Relaxed crystal structures

MnGe4Te2 (P-3m1), relaxed in r2SCAN+rVV10:
{"group": "P-3m1", "cell": {"a": 4.119, "c": 12.212}, "sites": [["Mn", "1a", 0, 0, 0], ["Te", "2d", "1/3", "2/3", 0.1227], ["Ge", "2d", "1/3", "2/3", 0.337], ["Ge", "2c", 0, 0, 0.3993]]}

MnSi4Te2 (P-3m1), relaxed in r2SCAN+rVV10:
{"group": "P-3m1", "cell": {"a": 3.987, "c": 11.944}, "sites": [["Mn", "1a", 0, 0, 0], ["Te", "2d", "1/3", "2/3", 0.1302], ["Si", "2d", "1/3", "2/3", 0.3427], ["Si", "2c", 0, 0, 0.4013]]}

Be3PtTe4 (P42/mmc), relaxed in r2SCAN+rVV10:
{"group": "P4_2/mmc", "cell": {"a": 3.977, "c": 23.529}, "sites": [["Pt", "2a", 0, 0, 0], ["Be", "2e", 0, 0, 0.25], ["Be", "4h", 0.5, 0.5, 0.1302], ["Te", "4i", 0, 0.5, 0.19], ["Te", "4i", 0, 0.5, 0.428]]}

Be3PdTe4 (P42/mmc), relaxed in r2SCAN+rVV10:
{"group": "P4_2/mmc", "cell": {"a": 3.98, "c": 23.58}, "sites": [["Pd", "2a", 0, 0, 0], ["Be", "2e", 0, 0, 0.25], ["Be", "4h", 0.5, 0.5, 0.1304], ["Te", "4i", 0, 0.5, 0.1902], ["Te", "4i", 0, 0.5, 0.4276]]}

Be3PdTe4 (P-4m2), relaxed in r2SCAN+rVV10:
{"group": "P-4m2", "cell": {"a": 3.98, "c": 23.58}, "sites": [["Te", "1a", 0, 0, 0], ["Be", "2g", 0, 0.5, 0.0598], ["Te", "2f", 0.5, 0.5, 0.1178], ["Pd", "2g", 0, 0.5, 0.8098], ["Te", "2f", 0.5, 0.5, 0.2626], ["Be", "2g", 0, 0.5, 0.3205], ["Te", "2e", 0, 0, 0.3803], ["Be", "2g", 0, 0.5, 0.5598], ["Te", "1c", 0.5, 0.5, 0.5]]}

Be6PdPtTe8 (Pmm2), relaxed in r2SCAN+rVV10:
{"group": "Pmm2", "cell": {"a": 3.972, "b": 3.978, "c": 23.645}, "sites": [["Te", "1a", 0, 0, 0], ["Pt", "1c", 0.5, 0, 0.0706], ["Te", "1a", 0, 0, 0.1428], ["Be", "1b", 0, 0.5, 0.2009], ["Te", "1d", 0.5, 0.5, 0.2605], ["Be", "1c", 0.5, 0, 0.3203], ["Te", "1a", 0, 0, 0.38], ["Be", "1b", 0, 0.5, 0.4397], ["Te", "1d", 0.5, 0.5, 0.4994], ["Be", "1c", 0.5, 0, 0.5591], ["Te", "1a", 0, 0, 0.6188], ["Be", "1b", 0, 0.5, 0.6785], ["Te", "1d", 0.5, 0.5, 0.7383], ["Be", "1c", 0.5, 0, 0.798], ["Te", "1a", 0, 0, 0.856], ["Pd", "1b", 0, 0.5, 0.9288]]}

MgBe5Pd2Te8 (P-4m2), relaxed in r2SCAN+rVV10:
{"group": "P-4m2", "cell": {"a": 4.032, "c": 24.249}, "sites": [["Mg", "1a", 0, 0, 0], ["Te", "2g", 0, 0.5, 0.0753], ["Pd", "2f", 0.5, 0.5, 0.1449], ["Te", "2g", 0, 0.5, 0.2142], ["Be", "2e", 0, 0, 0.2698], ["Te", "2g", 0, 0.5, 0.6727], ["Be", "2f", 0.5, 0.5, 0.3849], ["Te", "2g", 0, 0.5, 0.4424], ["Be", "1d", 0, 0, 0.5]]}
